Relaxed crystal structures

Eu(OH)Cl (P63mc), relaxed in r2SCAN+rVV10:
{"group": "P6_3mc", "cell": {"a": 4.075, "c": 9.78}, "sites": [["Eu", "2b", "1/3", "2/3", 0], ["O", "2a", 0, 0, 0.0678], ["H", "2a", 0, 0, 0.1667], ["Cl", "2b", "1/3", "2/3", 0.3093]]}

Eu(OH)Cl·2H2O (P21), relaxed in r2SCAN+rVV10:
{"group": "P2_1", "cell": {"a": 3.934, "b": 7.514, "c": 7.866, "beta": 97.65}, "sites": [["Eu", "2a", 0.1919, 0.186, 0.0338], ["O", "2a", 0.341, 0.5143, 0.0708], ["H", "2a", 0.3684, 0.5156, 0.1953], ["O", "2a", 0.753, 0.2239, 0.2512], ["H", "2a", 0.7454, 0.1388, 0.347], ["H", "2a", 0.8202, 0.3333, 0.3137], ["O", "2a", 0.1366, 0.875, 0.2211], ["H", "2a", 0.9918, 0.9006, 0.3115], ["H", "2a", 0.3497, 0.8434, 0.2931], ["Cl", "2a", 0.724, 0.9495, 0.5199]]}

EuSb2O4Cl (P4/mmm), relaxed in r2SCAN+rVV10:
{"group": "P4/mmm", "cell": {"a": 3.787, "c": 8.762}, "sites": [["Eu", "1a", 0, 0, 0], ["Sb", "2h", 0.5, 0.5, 0.2831], ["O", "4i", 0, 0.5, 0.1656], ["Cl", "1b", 0, 0, 0.5]]}

EuAc2O4Cl (P4/mmm), relaxed in r2SCAN+rVV10:
{"group": "P4/mmm", "cell": {"a": 4.08, "c": 9.329}, "sites": [["Eu", "1a", 0, 0, 0], ["Ac", "2h", 0.5, 0.5, 0.2723], ["O", "4i", 0, 0.5, 0.1495], ["Cl", "1b", 0, 0, 0.5]]}

PbEuO2Cl (Cmcm), relaxed in r2SCAN+rVV10:
{"group": "Cmcm", "cell": {"a": 5.602, "b": 11.838, "c": 5.626}, "sites": [["Eu", "4c", 0, 0.0976, 0.25], ["Pb", "4c", 0, 0.4017, 0.25], ["O", "8e", 0.2434, 0, 0], ["Cl", "4c", 0, 0.749, 0.25]]}

EuBi2O4Cl (P4/mmm), relaxed in r2SCAN:
{"group": "P4/mmm", "cell": {"a": 3.891, "c": 9.032}, "sites": [["Eu", "1a", 0, 0, 0], ["Bi", "2h", 0.5, 0.5, 0.2794], ["O", "4i", 0, 0.5, 0.1583], ["Cl", "1b", 0, 0, 0.5]]}
